Relaxed surfaces of Pt5SiAl (P4/mmm)

Miller indices refer to the conventional cell with roughly a = 3.9 Å, c = 6.8 Å. A slab's termination, or an adsorbate's site, needn't be the most stable one. Unless it was free, the lattice is the bulk crystal's, which may come from another functional.

A (112) slab with O added as an adsorbate (4 Al, 1 O, 20 Pt and 4 Si atoms), relaxed in RPBE with the first 14 atoms held:
29
Lattice="5.5988 0 0 0 8.9596 0 0 0 21.0946" pbc="T T F"
Pt 0 5.488 5.944
Si 2.799 0.991 5.99
Pt 1.386 3.161 5.985
Pt 4.213 3.161 5.985
Al 2.799 5.501 6.19
Pt 1.411 7.872 6.177
Pt 4.187 7.872 6.177
Pt 1.387 1.187 7.945
Pt 4.211 1.187 7.945
Al 0 3.79 8.193
Si 0 8.131 8.172
Pt 2.799 3.566 8.397
Pt 1.401 6.091 8.4
Pt 4.198 6.091 8.4
Pt 0 2.137 10.145
Pt 1.398 8.547 10.206
Pt 4.203 8.545 10.209
Al 2.8 1.859 10.287
Si 2.8 6.511 10.421
Pt 1.406 4.487 10.687
Pt 4.193 4.488 10.686
Al 0.001 0.129 12.429
Pt 1.334 6.789 12.359
Pt 4.26 6.788 12.366
Pt 1.444 2.314 12.52
Pt 4.155 2.312 12.519
Si 5.598 4.228 12.642
Pt 2.798 0.043 12.756
O 5.592 5.411 13.769

A (112) slab with O added as an adsorbate (4 Al, 1 O, 20 Pt and 4 Si atoms), relaxed in RPBE with the first 14 atoms held:
29
Lattice="5.5988 0 0 0 8.9596 0 0 0 21.0946" pbc="T T F"
Pt 0 5.488 5.944
Si 2.799 0.991 5.99
Pt 1.386 3.161 5.985
Pt 4.213 3.161 5.985
Al 2.799 5.501 6.19
Pt 1.411 7.872 6.177
Pt 4.187 7.872 6.177
Pt 1.387 1.187 7.945
Pt 4.211 1.187 7.945
Al 0 3.79 8.193
Si 0 8.131 8.172
Pt 2.799 3.566 8.397
Pt 1.401 6.091 8.4
Pt 4.198 6.091 8.4
Pt 5.594 2.084 10.226
Pt 1.348 8.542 10.229
Pt 4.152 8.565 10.227
Al 2.736 1.877 10.384
Si 2.785 6.505 10.402
Pt 1.427 4.437 10.634
Pt 4.197 4.488 10.606
Pt 1.402 6.68 12.402
Pt 4.195 6.68 12.429
Pt 4.023 2.579 12.542
Al 5.433 8.947 12.532
Si 5.569 4.677 12.584
Pt 2.824 0.103 12.703
Pt 1.259 2.646 12.688
O 1.028 0.786 13.649

A (112) slab (4 Al, 20 Pt and 4 Si atoms), relaxed in RPBE with the first 14 atoms held:
28
Lattice="5.5988 0 0 0 8.9596 0 0 0 21.0946" pbc="T T F"
Pt 0 5.488 5.944
Si 2.799 0.991 5.99
Pt 1.386 3.161 5.985
Pt 4.213 3.161 5.985
Al 2.799 5.501 6.19
Pt 1.411 7.872 6.177
Pt 4.187 7.872 6.177
Pt 1.387 1.187 7.945
Pt 4.211 1.187 7.945
Al 0 3.79 8.193
Si 0 8.131 8.172
Pt 2.799 3.566 8.397
Pt 1.401 6.091 8.4
Pt 4.198 6.091 8.4
Pt 0 2.104 10.203
Pt 1.399 8.541 10.194
Pt 4.2 8.541 10.194
Al 2.799 1.89 10.402
Si 2.799 6.499 10.425
Pt 1.412 4.483 10.65
Pt 4.187 4.483 10.65
Al 0 0.173 12.401
Pt 1.386 6.763 12.416
Pt 4.213 6.763 12.416
Pt 2.799 0.188 12.644
Pt 1.41 2.515 12.614
Pt 4.189 2.515 12.614
Si 0 4.687 12.606

A (112) slab with CO added as an adsorbate (4 Al, 1 C, 1 O, 20 Pt and 4 Si atoms), relaxed in RPBE with the first 14 atoms held:
30
Lattice="5.5988 0 0 0 8.9596 0 0 0 21.0946" pbc="T T F"
Pt 0 5.488 5.944
Si 2.799 0.991 5.99
Pt 1.386 3.161 5.985
Pt 4.213 3.161 5.985
Al 2.799 5.501 6.19
Pt 1.411 7.872 6.177
Pt 4.187 7.872 6.177
Pt 1.387 1.187 7.945
Pt 4.211 1.187 7.945
Al 0 3.79 8.193
Si 0 8.131 8.172
Pt 2.799 3.566 8.397
Pt 1.401 6.091 8.4
Pt 4.198 6.091 8.4
Pt 1.404 8.536 10.181
Pt 4.195 8.537 10.181
Pt 0 2.064 10.27
Al 2.799 1.891 10.41
Si 2.8 6.477 10.411
Pt 1.41 4.453 10.653
Pt 4.189 4.453 10.653
Al 0 0.142 12.385
Pt 1.393 6.771 12.396
Pt 4.206 6.771 12.396
Pt 2.799 0.208 12.606
Si 0 4.745 12.608
Pt 1.386 2.556 12.736
Pt 4.213 2.556 12.735
C 2.8 2.741 14.195
O 2.8 2.955 15.354

A (112) slab with CO added as an adsorbate (4 Al, 1 C, 1 O, 20 Pt and 4 Si atoms), relaxed in RPBE with the first 14 atoms held:
30
Lattice="5.5988 0 0 0 8.9596 0 0 0 21.0946" pbc="T T F"
Pt 0 5.488 5.944
Si 2.799 0.991 5.99
Pt 1.386 3.161 5.985
Pt 4.213 3.161 5.985
Al 2.799 5.501 6.19
Pt 1.411 7.872 6.177
Pt 4.187 7.872 6.177
Pt 1.387 1.187 7.945
Pt 4.211 1.187 7.945
Al 0 3.79 8.193
Si 0 8.131 8.172
Pt 2.799 3.566 8.397
Pt 1.401 6.091 8.4
Pt 4.198 6.091 8.4
Pt 5.598 2.112 10.165
Pt 1.395 8.532 10.236
Pt 4.204 8.53 10.235
Al 2.8 1.862 10.334
Si 2.799 6.502 10.433
Pt 1.414 4.484 10.657
Pt 4.188 4.485 10.656
Al 0 0.146 12.426
Pt 4.23 6.648 12.513
Pt 1.37 6.655 12.513
Pt 1.429 2.395 12.552
Pt 4.171 2.401 12.552
Si 0.002 4.534 12.624
Pt 2.808 0.084 12.899
C 2.802 7.273 13.999
O 2.803 7.046 15.168

A (112) slab with CO added as an adsorbate (4 Al, 1 C, 1 O, 20 Pt and 4 Si atoms), relaxed in RPBE with the first 14 atoms held:
30
Lattice="5.5988 0 0 0 8.9596 0 0 0 21.0946" pbc="T T F"
Pt 0 5.488 5.944
Si 2.799 0.991 5.99
Pt 1.386 3.161 5.985
Pt 4.213 3.161 5.985
Al 2.799 5.501 6.19
Pt 1.411 7.872 6.177
Pt 4.187 7.872 6.177
Pt 1.387 1.187 7.945
Pt 4.211 1.187 7.945
Al 0 3.79 8.193
Si 0 8.131 8.172
Pt 2.799 3.566 8.397
Pt 1.401 6.091 8.4
Pt 4.198 6.091 8.4
Pt 1.398 8.466 10.138
Pt 4.185 8.53 10.17
Al 2.827 1.88 10.372
Pt 0.166 2.014 10.373
Si 2.81 6.442 10.422
Pt 4.247 4.439 10.603
Pt 1.455 4.422 10.69
Al 5.551 0.139 12.338
Pt 1.371 6.775 12.393
Pt 4.175 6.816 12.422
Pt 2.683 0.267 12.54
Pt 4.092 2.545 12.577
Si 5.563 4.787 12.593
Pt 1.269 2.653 12.951
C 1.631 2.585 14.785
O 1.826 2.579 15.926
